Relaxed surfaces of InLa3O6 (Ia-3)

Miller indices refer to the conventional cell with roughly a = 11.1 Å. A slab's termination, or an adsorbate's site, needn't be the most stable one. Unless it was free, the lattice is the bulk crystal's, which may come from another functional.

A (111) slab (16 In, 48 La and 96 O atoms), relaxed in r2SCAN+rVV10:
160
Lattice="15.6373 0 0 7.8186 13.5423 0 0 0 27.3454" pbc="T T F"
O 9.527 3.442 7.914
O 6.036 3.571 7.914
O 7.893 6.529 7.914
O 7.934 0.011 8.288
O 3.861 6.666 8.288
O 11.661 6.865 8.288
O 15.894 6.68 8.389
O 13.475 9.98 8.389
O 17.543 10.424 8.389
O 17.513 3.848 8.522
O 10.213 9.994 8.522
O 19.186 13.243 8.522
La 6.099 1.386 8.702
In 7.819 4.514 8.688
La 11.388 4.589 8.702
La 5.969 7.567 8.702
La 13.739 7.651 8.652
La 17.779 8.072 8.652
La 15.394 11.361 8.652
La 9.695 1.361 9.001
La 4.15 4.465 9.001
La 9.611 7.716 9.001
La 13.312 0.907 9.161
La 1.948 1.561 9.161
In 15.741 4.671 9.159
La 8.196 11.075 9.161
In 11.812 11.117 9.159
In 19.359 11.297 9.159
O 15.32 2.152 9.431
O 21.751 12.192 9.431
O 9.841 12.741 9.431
O 13.71 5.186 9.508
O 19.928 9.28 9.508
O 13.273 12.618 9.508
O 4.162 2.085 9.869
O 11.751 2.561 9.869
O 7.544 8.896 9.869
O 7.703 2.456 9.966
O 9.658 5.443 9.966
O 6.094 5.643 9.966
O 17.362 7.995 10.959
O 13.881 8.051 10.959
O 15.669 11.038 10.959
O 15.947 4.572 11.327
O 11.623 10.988 11.327
O 19.342 11.524 11.327
O 9.996 0.887 11.44
O 3.589 4.442 11.44
O 9.871 8.213 11.44
O 13.401 0.881 11.489
O 1.881 1.496 11.489
O 8.174 11.165 11.489
La 15.309 2.343 11.891
La 13.91 5.77 11.893
La 19.323 9.162 11.893
La 21.591 12.086 11.891
La 13.679 12.153 11.893
La 10.012 12.655 11.891
In 15.637 9.028 12.044
In 11.654 2.238 12.068
In 3.93 2.331 12.068
In 7.873 8.973 12.068
La 8.059 2.126 12.262
La 5.631 5.5 12.262
La 9.766 5.916 12.262
La 17.634 5.947 12.292
La 11.971 8.839 12.292
La 17.307 12.298 12.292
O 5.932 3.14 12.616
O 9.952 3.567 12.616
O 7.572 6.835 12.616
O 4.221 0.172 12.696
O 13.378 3.569 12.696
O 5.857 9.801 12.696
O 12.009 6.517 13.059
O 15.586 7.076 13.129
O 19.626 7.141 13.059
O 13.972 10.049 13.129
O 17.354 9.96 13.129
O 15.277 13.426 13.059
O 15.689 1.952 14.217
O 9.484 12.521 14.217
O 21.739 12.611 14.217
O 11.648 1.887 14.287
O 3.629 2.511 14.287
O 8.179 9.144 14.287
O 17.897 5.459 14.649
O 11.416 8.856 14.649
O 17.599 12.77 14.649
O 8.065 2.193 14.729
O 5.685 5.461 14.729
O 9.706 5.888 14.729
La 3.667 0.189 15.054
La 5.871 3.112 15.083
La 13.64 3.081 15.054
La 10.006 3.528 15.083
La 7.579 6.902 15.083
La 6.149 10.272 15.054
In 0 0 15.302
In 7.765 0.055 15.278
In 11.707 6.697 15.278
In 3.984 6.79 15.278
La 17.365 3.258 15.453
La 15.966 6.685 15.455
La 13.444 9.915 15.455
La 9.777 10.417 15.453
La 17.502 10.484 15.455
La 19.77 13.409 15.453
O 5.766 0.815 15.905
O 12.048 4.586 15.905
O 13.756 7.532 15.856
O 5.642 8.141 15.905
O 17.874 8.147 15.856
O 15.282 11.406 15.856
O 15.328 4.456 16.018
O 19.752 11.046 16.018
O 11.832 11.582 16.018
O 1.757 0.977 16.387
O 13.912 1.033 16.387
O 7.787 11.532 16.387
O 9.543 3.385 17.38
O 5.979 3.585 17.38
O 7.934 6.572 17.38
O 8.094 0.133 17.476
O 3.887 6.467 17.476
O 11.476 6.943 17.476
O 17.565 3.842 17.837
O 10.183 9.952 17.837
O 19.165 13.29 17.837
O 15.954 6.876 17.915
O 13.615 9.83 17.915
O 17.343 10.379 17.915
In 15.533 4.357 18.186
La 13.689 7.468 18.184
La 17.963 8.121 18.184
In 19.734 11.274 18.186
In 11.644 11.454 18.186
La 15.26 11.496 18.184
La 6.026 1.313 18.344
La 11.487 4.563 18.344
La 5.942 7.667 18.344
La 9.668 1.461 18.643
La 4.25 4.439 18.643
La 9.538 7.642 18.643
La 13.496 0.956 18.694
La 1.899 1.377 18.694
In 7.819 4.514 18.657
La 8.062 11.21 18.694
O 13.761 5.181 18.823
O 19.907 9.327 18.823
O 13.243 12.577 18.823
O 15.381 2.348 18.957
O 21.55 12.146 18.957
O 9.981 12.59 18.957
O 3.976 2.163 19.058
O 11.776 2.362 19.058
O 7.704 9.017 19.058
O 7.744 2.499 19.431
O 9.601 5.457 19.431
O 6.111 5.586 19.431

A (332) slab (20 In, 60 La and 120 O atoms), relaxed in r2SCAN+rVV10 with the first 79 atoms held:
200
Lattice="15.6373 0 0 0 18.3364 0 0 0 28.4897" pbc="T T F"
O 13.483 3.609 11.942
O 1.755 12.784 11.946
O 13.941 12.886 11.928
O 7.878 0.11 12.024
O 11.464 0.607 12.044
La 15.386 5.108 12.013
O 7.554 9.616 11.968
O 3.85 0.054 12.141
In 3.909 5.001 12.24
In 11.728 5.001 12.24
O 3.969 9.947 12.339
O 11.992 9.395 12.437
O 0.264 0.386 12.512
La 8.07 4.894 12.468
O 9.973 6.393 12.538
O 15.578 9.892 12.457
O 6.063 15.554 12.535
La 2.206 1.774 12.602
O 5.929 5.942 12.618
O 13.424 6.443 12.628
O 9.515 15.452 12.553
La 5.864 1.345 12.678
La 13.683 1.345 12.678
O 2.02 15.779 12.933
La 9.522 1.56 13.057
O 4.233 2.999 13.237
O 8.143 12.174 13.24
La 11.477 16.777 13.191
In 0 16.669 13.419
In 7.819 16.669 13.419
O 7.495 2.829 13.597
O 11.404 12.004 13.601
La 4.161 16.562 13.646
La 6.115 13.443 13.781
O 13.618 17.56 13.904
O 2.213 8.559 14.21
O 9.708 9.061 14.22
La 13.431 13.228 14.236
La 1.955 13.657 14.16
La 9.773 13.657 14.16
O 5.665 8.61 14.3
O 15.373 14.616 14.326
O 9.574 17.785 14.303
O 6.123 17.887 14.285
O 0.06 5.111 14.381
O 3.645 5.608 14.401
La 7.567 10.109 14.37
O 11.668 5.055 14.499
In 3.909 10.002 14.598
In 11.728 10.002 14.598
O 11.787 14.948 14.696
La 0.251 9.894 14.825
O 4.174 14.396 14.794
O 7.759 14.893 14.814
O 1.696 2.117 14.91
O 13.882 2.218 14.892
O 8.083 5.387 14.869
O 2.154 11.394 14.896
La 5.864 6.346 15.035
La 13.683 6.346 15.035
La 10.025 6.775 14.96
O 13.748 10.943 14.975
O 5.605 11.444 14.985
O 9.838 2.444 15.291
La 1.703 6.561 15.414
La 3.658 3.441 15.549
O 12.052 7.999 15.594
O 0.324 17.175 15.598
In 0 3.334 15.776
In 7.819 3.334 15.776
La 11.979 3.227 16.004
O 15.313 7.829 15.955
O 3.585 17.005 15.958
La 13.934 0.107 16.138
O 5.799 4.224 16.262
La 1.955 0.322 16.517
La 9.773 0.322 16.517
O 10.032 13.56 16.567
O 1.89 14.062 16.577
O 6.079 5.422 7.923
O 9.542 5.326 8.008
O 1.9 6.018 8.43
La 11.289 6.668 8.627
O 7.988 1.993 8.829
In 7.816 6.359 8.928
La 4.305 6.551 8.93
O 13.699 7.14 8.926
La 6.117 3.358 8.972
In 15.621 6.479 8.977
O 11.448 1.785 9.094
La 9.74 3.426 9.401
La 2.029 3.742 9.473
O 5.713 16.891 9.513
O 9.701 17.291 9.459
La 13.339 3.153 9.599
O 15.383 4.386 9.602
O 9.51 7.569 9.625
O 6.264 7.591 9.677
O 0.076 13.501 9.744
O 2.359 17.035 9.652
La 7.609 18.267 9.654
O 4.214 4.427 10.006
O 11.741 4.899 9.966
In 11.496 18.288 10.028
O 8.058 13.659 10.115
O 11.671 13.653 10.136
O 3.817 13.939 10.086
In 4.056 18.089 10.058
O 5.461 1.349 10.182
O 1.915 1.575 10.188
O 7.689 4.559 10.17
O 13.874 10.587 10.249
La 9.938 15.027 10.235
La 0.341 18.174 10.195
O 13.999 1.078 10.268
O 1.757 10.431 10.27
La 5.936 14.659 10.301
La 13.781 14.58 10.372
La 1.758 14.857 10.627
O 9.755 10.949 10.748
O 12.104 16.43 10.798
In 0.008 11.636 10.915
La 3.571 11.751 10.866
O 0.264 7.133 10.99
O 3.617 6.968 11.175
La 11.949 11.58 11.228
In 7.906 11.762 11.191
La 13.906 8.567 11.288
O 15.322 16.183 11.282
O 5.86 12.47 11.498
La 9.736 8.744 11.712
O 1.942 4.101 11.774
La 1.958 8.681 11.773
O 10.077 3.522 11.85
La 5.636 8.247 11.867
La 5.614 18.135 16.574
O 1.746 4.445 16.711
O 13.954 4.535 16.709
O 7.987 10.093 16.735
O 11.487 10.588 16.739
O 13.475 13.576 16.747
La 15.394 15.084 16.714
O 7.518 1.258 16.755
O 3.812 10.011 16.832
O 4 1.527 16.911
In 3.886 14.921 16.95
O 11.953 1.022 16.98
In 11.733 14.942 16.99
O 0.233 10.878 17.074
O 15.578 1.576 17.231
O 5.368 6.977 17.159
La 2.343 11.812 17.24
La 8.093 14.883 17.219
O 9.542 7.115 17.262
O 10.06 16.437 17.302
O 13.448 16.46 17.33
La 5.915 11.318 17.437
La 13.676 11.273 17.359
O 5.878 15.904 17.388
O 4.319 12.986 17.719
O 1.847 7.468 17.769
La 9.545 11.48 17.782
O 8.082 3.793 17.955
La 11.535 8.398 17.98
O 7.644 12.804 17.967
In 15.457 7.935 18.073
O 11.322 3.557 18.322
La 4.118 8.236 18.431
In 7.961 8.47 18.384
O 13.822 9.09 18.438
La 5.927 5.151 18.56
La 9.634 5.39 18.775
O 2.254 0.196 18.932
O 6.125 9.402 18.851
O 9.649 0.789 18.995
La 7.451 1.8 19
La 13.43 4.814 19.007
La 1.9 5.189 18.976
O 9.716 9.483 19.013
O 0.104 15.371 19.04
O 3.541 15.659 18.999
O 5.573 0.129 19.097
In 11.796 1.594 19.083
In 3.846 1.713 19.066
O 11.757 6.324 19.062
O 15.35 6.143 19.2
O 11.682 15.116 19.201
O 7.676 6.559 19.295
O 3.897 6.066 19.395
O 5.46 2.96 19.456
O 7.924 16.008 19.45
La 0.153 1.612 19.57
O 2.166 2.912 19.628
La 5.694 16.24 19.621
La 10.119 16.775 19.619
O 13.632 2.551 19.703
La 13.653 16.378 19.655
La 1.698 16.546 19.977
O 12.129 18.07 19.96
O 15.448 17.857 20.357

A (110) slab (8 In, 24 La and 48 O atoms), relaxed in r2SCAN+rVV10 with the first 33 atoms held:
80
Lattice="9.5758 0 0 -3.1919 9.0282 0 0 0 29.9054" pbc="T T F"
La -0.205 3.095 11.988
La 2.987 7.609 11.988
O 3.825 5.306 12.053
O 5.848 0.938 12.187
La 3.397 0.983 12.24
O 7.017 3.61 12.247
O 0.633 4.626 13.619
O -2.234 6.55 13.678
La -2.987 8.883 13.691
In 6.384 2.257 13.943
O 4.15 2.597 13.883
In 0 6.771 13.943
O 8.617 1.917 14.002
La 2.987 4.659 14.194
O 2.234 6.993 14.207
O -0.633 8.916 14.267
O 5.751 0.904 15.639
La -0.205 3.531 15.646
O 6.92 3.576 15.698
O 5.751 8.236 15.832
La 3.397 1.419 15.897
La 6.589 5.933 15.897
O -0.536 5.91 15.963
O 4.257 5.459 16.097
La 3.397 7.755 16.149
O 2.127 3.466 16.156
O 2.234 0.118 17.528
La 6.589 2.112 17.601
O -0.536 2.18 17.588
O 2.127 6.507 17.793
In 0 0 17.852
O 4.257 2.522 17.912
In 3.192 4.514 17.852
La 3.021 8.046 7.946
O 2.573 3.687 8.02
O 0.714 8.109 8.12
La 3.414 1.428 8.178
O -1.064 5.071 8.207
La 6.491 6.073 8.187
O 5.807 1.155 8.338
La 0.319 3.167 8.376
O 5.26 8.03 8.464
O 1.268 0.969 8.646
O 5.408 4.684 9.605
La 0.16 6.576 9.744
O 2.675 6.669 9.738
O 8.53 2.017 9.983
In 3.199 4.499 9.986
In 9.563 0.033 10.06
O -2.201 7.002 10.067
O 3.778 2.358 10.322
La 6.221 2.412 10.276
O 1.012 4.322 10.309
O 1.062 1.084 11.812
La 6.168 5.773 11.77
O 5.321 8.07 11.805
O 0.515 7.593 11.903
La -0.192 6.956 18
O 6.891 6.881 18.141
O 4.132 8.893 18.202
La 2.998 1.296 19.574
O 6.999 3.347 19.571
O 2.188 3.597 19.605
O 4.265 5.575 19.704
La -0.152 3.187 19.757
O 0.554 0.789 19.901
O -0.58 5.512 19.857
La 3.018 7.627 19.914
O 0.749 8.193 19.896
La 6.626 5.653 20.239
O 4.35 2.078 21.264
O 7.066 0.26 21.374
In 6.455 2.388 21.442
In 0.054 6.839 21.413
La 3.496 4.325 21.521
O 1.934 6.16 21.758
O -1.867 7.445 21.775
La 9.264 0.287 21.907
O 8.671 2.471 21.868
O 5.755 4.366 21.995

A (321) slab (16 In, 48 La and 96 O atoms), relaxed in r2SCAN+rVV10 with the first 61 atoms held:
160
Lattice="9.5758 0 0 -3.1919 23.8864 0 0 0 27.4649" pbc="T T F"
La 0.205 16.909 11.591
O 2.656 16.909 11.66
O 4.257 22.876 11.655
La 6.179 4.418 11.781
O 3.825 4.989 11.857
O -2.127 16.527 11.934
O 5.751 10.664 12.028
La 2.987 14.557 12.139
O 2.234 20.48 12.08
O 7.449 2.398 12.206
O 4.15 8.235 12.247
O 0.536 14.617 12.174
In 6.384 8.531 12.424
In 0 20.474 12.424
O -0.958 8.827 12.602
O 5.319 14.663 12.643
O 2.656 2.445 12.675
La 0.205 2.504 12.709
O 7.017 6.398 12.821
O -2.234 20.468 12.769
O 5.319 0.535 12.915
O -0.633 12.073 12.992
La 6.589 12.644 13.068
O 0.536 0.152 13.189
O 5.319 18.072 13.194
La 2.987 0.152 13.258
La -0.205 6.618 13.353
O 0.536 18.501 13.388
La 2.987 18.561 13.353
La 2.987 22.235 13.617
O 0.958 4.567 13.735
O 2.559 10.534 13.73
In 3.192 4.265 13.902
In 6.384 16.209 13.902
O 5.425 3.964 14.069
O 0.633 21.884 14.074
La 0.205 10.182 14.187
O 2.656 13.916 14.416
La 6.589 1.913 14.451
La 3.397 8.379 14.546
La 0.205 13.856 14.451
O 5.848 8.379 14.615
O 7.449 14.345 14.61
La 6.179 19.773 14.736
O 3.825 20.344 14.812
O 1.065 7.996 14.889
O 8.943 2.133 14.983
O 5.425 11.949 15.035
La 6.179 6.026 15.095
O 3.728 6.086 15.129
O -2.127 17.754 15.161
O 4.15 23.591 15.202
In 0 0 15.38
In 3.192 11.943 15.38
O 2.234 0.296 15.557
O 8.511 6.133 15.598
O 2.656 17.8 15.63
O 0.958 11.937 15.724
La 0.205 17.86 15.665
O -2.559 21.753 15.776
O 5.319 15.89 15.87
O -0.653 20.924 7.826
O 2.731 1.373 8.545
La 6.613 3.042 8.475
O 8.812 3.74 8.454
O -0.769 7.153 8.491
O 4.102 7.316 8.5
O 4.35 10.845 8.522
La 0.481 18.878 8.542
La 0.308 1.488 8.615
La 6.494 7.126 8.591
In 3.385 9.153 8.57
O 5.681 13.413 8.554
In -2.416 21.023 8.691
La 3.47 13.107 8.84
O 2.646 19.249 9.002
O -2.497 23.03 9.022
La 0.045 23.177 9.109
O 7.62 1.227 9.203
In 0.159 5.452 9.21
O 0.998 16.903 9.308
O 2.091 4.804 9.378
O 6.343 5.106 9.487
La 6.497 11.527 9.707
O 3.583 15.16 9.689
In 3.208 17.219 9.659
O 2.217 23.137 9.692
O -0.744 11.057 9.831
O 5.293 17.431 9.781
O 5.704 20.618 9.97
O 2.104 9.11 10.137
La 3.332 21.206 10.123
O 6.769 8.591 10.195
O 5.319 2.529 10.287
La -0.339 8.863 10.289
La 6.003 15.036 10.324
La 3.005 2.969 10.408
O -0.603 19.169 10.55
O 0.904 1.618 10.674
La 2.978 6.725 10.719
O 1.976 12.547 10.714
O 7.541 13.361 10.818
O 4.593 12.757 10.911
In 6.435 0.79 11.003
O 0.561 6.57 11.041
In -0.055 12.727 11.066
La 6.568 18.597 11.279
O -0.518 22.426 11.297
La -2.95 22.611 11.504
La 3.461 10.708 11.636
O 2.637 3.519 15.807
O 0.562 15.587 15.959
La 0.292 4.016 16.126
O -1.055 9.494 16.077
O 3.61 9.977 16.331
La 3.017 15.534 16.282
La 6.201 10.019 16.379
La -0.2 21.935 16.416
O 5.654 1.992 16.559
La 6.233 13.64 16.636
In -0.018 7.688 16.654
O 0.973 19.892 16.694
In 3.259 19.629 16.866
O 5.562 19.29 17.036
O 3.773 13.302 17.146
La 3.251 1.736 17.246
O 5.847 5.496 17.44
O 7.36 11.803 17.354
La 6.627 17.214 17.351
La 3.373 5.258 17.475
O 0.979 5.939 17.494
La 3.276 23.693 17.525
O 1.002 23.484 17.595
O 6.024 23.872 17.594
La -0.024 11.172 17.804
O 3.852 21.509 17.752
O 7.437 15.151 17.991
In -0.041 15.317 18.036
O -0.582 17.506 17.983
La 6.165 21.37 17.971
In 6.262 3.333 18.121
O 0.832 8.853 18.108
O 8.322 3.808 18.216
O 1.298 3.006 18.263
O 5.587 8.918 18.341
O 2.069 15.485 18.421
O -1.194 20.874 18.394
La 3.075 9.204 18.501
O 4.276 3.447 18.632
O 0.376 13.347 18.636
O 2.633 18.886 18.695
La 0.571 19.312 18.935
La 9.223 1.692 19.05
O 7.034 1.524 19.112
O 3.625 6.901 19.131
La 5.964 6.956 19.245
O 2.17 11.192 19.154
La 2.586 13.355 19.157
La 0.153 5.339 19.453
O 8.068 6.402 20.054

A (312) slab (16 In, 48 La and 96 O atoms), relaxed in r2SCAN+rVV10 with the first 55 atoms held:
160
Lattice="9.5758 0 0 3.1919 23.8864 0 0 0 27.3425" pbc="T T F"
O 7.017 19.534 11.712
O 10.112 7.006 11.789
O 8.511 13.453 11.806
La 0.205 1.334 11.948
La 2.987 7.032 11.853
La 9.371 18.975 11.853
O 5.425 3.29 12.08
O 10.209 21.2 12.084
La 6.589 9.11 12.307
In 3.192 3.412 12.402
In 9.576 15.356 12.402
La 2.987 21.601 12.497
O 0.958 3.535 12.724
O 8.943 9.511 12.72
La 6.179 5.49 12.856
La 9.781 11.736 12.951
O 10.641 17.258 12.998
La 6.589 23.679 12.951
O 9.04 23.705 13.015
O 2.559 11.177 13.092
O 3.825 5.333 13.41
La 3.397 17.543 13.426
O 5.848 17.475 13.416
O 4.257 23.451 13.412
O 4.15 19.839 13.612
O 5.848 13.418 13.73
O 7.342 7.337 13.825
La 3.397 13.375 13.784
O 10.641 13.888 13.751
In 9.576 7.678 13.88
O 2.234 8.018 13.934
In 6.384 19.621 13.88
O 8.511 1.467 14.008
O 3.728 1.938 14.029
La 6.179 1.98 13.975
O 8.617 19.403 14.147
O 5.751 10.022 14.349
O 8.511 15.791 14.347
La 9.371 21.699 14.333
O 6.92 21.767 14.343
O 7.017 4.178 14.667
O 3.728 15.537 14.744
La 9.371 3.619 14.808
La 6.179 15.563 14.808
O 11.703 21.984 14.761
La 3.397 9.865 14.903
O 10.209 5.844 15.039
O 8.617 11.821 15.035
La 9.781 17.64 15.262
In 0 0 15.357
In 6.384 11.943 15.357
La 2.987 6.246 15.452
O 4.15 12.066 15.679
O 2.559 18.042 15.675
La 9.371 14.021 15.811
O 4.546 14.562 7.853
O 11.964 20.458 7.875
La 9.566 20.582 7.858
O 7.503 21.593 7.976
O 8.421 14.973 8.144
La 2.935 8.799 8.35
In 6.458 14.443 8.314
O 5.051 8.236 8.387
O 3.964 2.467 8.583
La 3.151 4.896 8.577
O 1.115 3.676 8.792
O 5.384 5.211 8.823
O 3.739 10.893 8.822
La 7.63 23.832 8.759
O 4.959 23.867 8.798
La 5.986 10.439 8.886
O 11.774 17.392 8.931
O 10.098 22.411 8.94
La 12.528 22.541 8.906
O 1.868 6.961 9.038
In 3.409 19.051 9.025
O 7.137 12.503 9.118
La 9.579 16.785 9.071
O 5.397 18.597 9.19
In 2.071 1.953 9.272
O 8.93 19.106 9.429
In 6.237 6.914 9.638
La 9.382 13.159 9.589
La 3.412 15.232 9.772
La 6.39 20.688 9.826
La 6.297 3.174 9.95
O 7.463 8.753 9.909
O 6.033 0.916 10.018
O 10.573 14.973 10.329
O 5.938 15.06 10.29
O 3.889 20.87 10.286
O 10.379 11.272 10.529
La 9.772 8.851 10.555
La 9.742 4.774 10.721
O 7.437 5.529 10.749
O 2.635 9.117 10.671
O 8.472 2.827 10.766
O 2.82 4.814 10.824
O 7.397 22.67 10.802
In 3.131 11.176 10.92
La 6.161 17.296 11.049
In 9.688 23.049 11.05
O 11.895 23.32 10.998
O 5.472 10.822 11.086
O 8.537 16.76 11.171
O 2.532 1.599 11.321
O 3.685 13.22 11.314
O 3.901 16.801 11.323
O 5.287 7.349 11.544
La 6.156 13.099 11.453
O 9.217 8.416 15.808
La 6.674 8.326 15.944
La 3.423 20.198 15.943
O 0.931 1.828 16.114
O 5.8 19.683 16.067
O 4.324 8.027 16.165
O 5.85 2.05 16.283
La 3.374 2.265 16.366
O 6.995 13.841 16.424
O 4.231 4.571 16.597
O 8.958 22.318 16.595
La 6.513 22.012 16.744
In 6.505 4.216 16.805
O 10.413 15.92 16.797
In 3.304 16.31 16.824
O 4.09 22.499 16.814
O 6.841 10.585 16.937
O 5.56 16.56 16.895
O 7.026 6.286 17.038
La 9.442 10.467 16.967
O 2.302 10.014 17.115
O 8.772 4.095 17.21
O 10.518 12.562 17.331
La 9.27 6.676 17.408
O 3.759 0.338 17.48
O 9.144 18.658 17.47
O 3.822 14.478 17.742
O 11.488 20.595 17.742
La 3.247 12.334 17.817
O 8.452 0.535 17.88
La 6.764 18.343 17.892
La 6.012 0.461 17.991
O 2.273 6.62 17.961
In 3.275 8.423 17.996
In 9.384 20.789 18.05
La 9.765 2.436 18.224
O 8.469 8.876 18.433
La 6.08 14.64 18.369
O 2.326 3.225 18.46
O 7.314 20.622 18.456
O 2.728 17.211 18.626
O 5.756 3.582 18.717
La 3.907 4.765 18.833
La 10.171 16.951 18.777
La 12.216 22.41 18.756
O 7.702 16.43 18.888
O 5.469 12.369 19.028
La 6.48 10.323 19.14
O 4.702 9.047 19.238
O 10.042 22.452 19.278

A (201) slab (20 In, 60 La and 120 O atoms), relaxed in r2SCAN+rVV10 with the first 74 atoms held:
200
Lattice="11.0572 0 0 0 24.7247 0 0 0 27.8799" pbc="T T F"
O 1.386 3.382 11.737
O 9.671 15.744 11.737
La 0 1.395 11.793
O 9.587 9.103 11.822
La 0 13.758 11.793
O 1.47 21.465 11.822
La 8.293 7.099 11.952
La 2.764 19.462 11.952
La 2.764 7.735 12.27
La 8.293 20.098 12.27
La 5.529 1.077 12.429
O 4.058 5.732 12.4
La 5.529 13.44 12.429
O 6.999 18.094 12.4
O 6.915 11.453 12.485
O 4.142 23.815 12.485
O 6.915 5.193 12.642
O 4.142 17.555 12.642
O 10.045 5.64 12.772
O 10.045 11.825 12.765
O 1.012 18.002 12.772
O 1.012 24.187 12.765
O 4.058 11.582 13.062
O 6.999 23.945 13.062
La 3.12 3.709 13.347
La 8.648 3.709 13.347
In 0 9.89 13.347
In 5.529 9.89 13.347
La 2.409 16.071 13.347
La 7.937 16.071 13.347
In 0 22.252 13.347
In 5.529 22.252 13.347
O 6.999 8.197 13.633
O 4.058 20.56 13.633
O 10.045 1.777 13.922
O 1.012 7.955 13.929
O 1.012 14.14 13.922
O 10.045 20.317 13.929
O 6.915 2.225 14.052
O 4.142 14.587 14.052
O 4.142 8.327 14.21
O 6.915 20.689 14.21
O 4.058 1.685 14.294
La 5.529 6.34 14.265
O 6.999 14.048 14.294
La 5.529 18.703 14.265
La 8.293 12.044 14.424
La 2.764 24.407 14.424
La 8.293 0.318 14.742
La 2.764 12.68 14.742
La 0 6.022 14.901
O 1.47 10.677 14.872
La 0 18.385 14.901
O 9.587 23.039 14.872
O 1.386 4.035 14.957
O 9.671 16.398 14.957
O 9.671 10.138 15.115
O 1.386 22.5 15.115
O 4.516 4.407 15.237
O 6.541 10.585 15.245
O 6.541 16.77 15.237
O 4.516 22.947 15.245
O 9.587 4.165 15.534
O 1.47 16.527 15.534
In 0 2.472 15.82
In 5.529 2.472 15.82
La 2.409 8.654 15.82
La 7.937 8.654 15.82
In 0 14.835 15.82
In 5.529 14.835 15.82
La 3.12 21.016 15.82
La 8.648 21.016 15.82
O 1.47 0.78 16.105
O 9.587 13.142 16.105
O 9.858 1.45 7.878
O 1.199 13.812 7.878
O 4.274 1.376 8.423
O 6.784 13.739 8.423
La 7.989 5.955 8.605
La 3.069 18.317 8.605
In 10.924 0.008 8.744
O 4.178 10.79 8.708
In 0.133 12.37 8.744
O 6.879 23.152 8.708
La 2.494 6.267 8.834
La 8.563 18.629 8.834
In 5.687 12.149 8.872
In 5.37 24.511 8.872
O 1.354 4.367 9.033
O 10.534 10.485 9.043
O 9.703 16.729 9.033
O 0.523 22.847 9.043
La 8.307 2.136 9.398
O 4.609 5.978 9.393
La 5.214 8.742 9.391
O 6.864 10.492 9.401
La 2.75 14.498 9.398
O 6.449 18.34 9.393
La 5.843 21.104 9.391
O 4.194 22.854 9.401
O 2.629 8.459 9.536
O 8.429 20.821 9.536
La 2.815 2.621 9.599
O 7.084 4.272 9.62
La 8.243 14.983 9.599
O 3.973 16.635 9.62
O 9.783 6.322 9.803
O 1.274 18.684 9.803
O 7.157 7.427 9.916
O 3.9 19.789 9.916
O 1.502 0.754 9.965
O 9.555 13.116 9.965
La 0.173 8.568 10.071
La 10.884 20.93 10.071
O 9.555 0.309 10.41
O 6.672 0.756 10.378
O 1.502 12.672 10.41
O 4.385 13.118 10.378
La 3.077 11.02 10.829
La 8.601 10.998 10.792
La 2.456 23.361 10.792
La 7.98 23.382 10.829
In 0.028 4.834 10.891
O 1.328 6.503 10.864
In 11.03 17.196 10.891
O 9.729 18.866 10.864
In 5.491 4.859 10.97
In 5.566 17.222 10.97
O 9.558 3.216 11.08
O 1.499 15.578 11.08
O 4.465 3.02 11.349
O 6.592 15.383 11.349
O 4.682 9.168 11.515
O 6.375 21.53 11.515
O 1.336 9.707 11.728
O 9.721 22.069 11.728
O 6.619 6.634 16.313
O 9.567 6.988 16.306
O 4.438 18.996 16.313
O 1.49 19.351 16.306
O 6.552 0.615 16.472
O 4.505 12.977 16.472
O 9.708 1.002 16.732
O 1.35 13.365 16.732
O 1.46 6.697 16.769
La 10.983 11.162 16.806
O 9.597 19.059 16.769
La 0.074 23.524 16.806
La 2.75 4.662 16.947
La 8.307 17.024 16.947
O 6.813 3.32 17.339
La 8.375 5.209 17.343
O 4.244 15.682 17.339
La 2.682 17.572 17.343
La 5.397 10.907 17.45
La 5.66 23.269 17.45
O 1.394 9.607 17.631
O 9.664 21.969 17.631
O 4.108 2.799 17.737
O 4.091 8.697 17.736
O 6.949 15.162 17.737
O 6.966 21.059 17.736
O 9.666 9.265 17.798
O 1.391 21.628 17.798
O 0.964 3.206 17.931
O 10.094 15.568 17.931
In 5.61 7.259 18.079
In 11.004 7.637 18.069
O 6.841 9.023 18.138
In 5.447 19.621 18.079
In 0.054 19.999 18.069
O 4.216 21.386 18.138
La 2.421 1.178 18.163
La 8.06 1.279 18.231
La 8.636 13.54 18.163
La 2.997 13.641 18.231
O 4.161 5.669 18.511
O 6.896 18.031 18.511
O 7.149 11.805 18.616
O 3.908 24.168 18.616
O 10.219 5.797 18.79
O 0.838 18.16 18.79
O 3.563 11.506 18.968
O 9.943 11.859 18.982
O 7.494 23.868 18.968
O 1.114 24.222 18.982
La 5.589 4.044 19.139
O 6.829 5.866 19.128
La 5.469 16.407 19.139
O 4.228 18.229 19.128
O 8.888 3.186 19.38
La 2.605 9.344 19.447
La 8.521 10.104 19.394
O 2.169 15.548 19.38
La 8.453 21.706 19.447
La 2.536 22.466 19.394
La 10.812 4.016 19.702
La 0.245 16.378 19.702
O 0.846 8.117 19.89
O 10.211 20.48 19.89
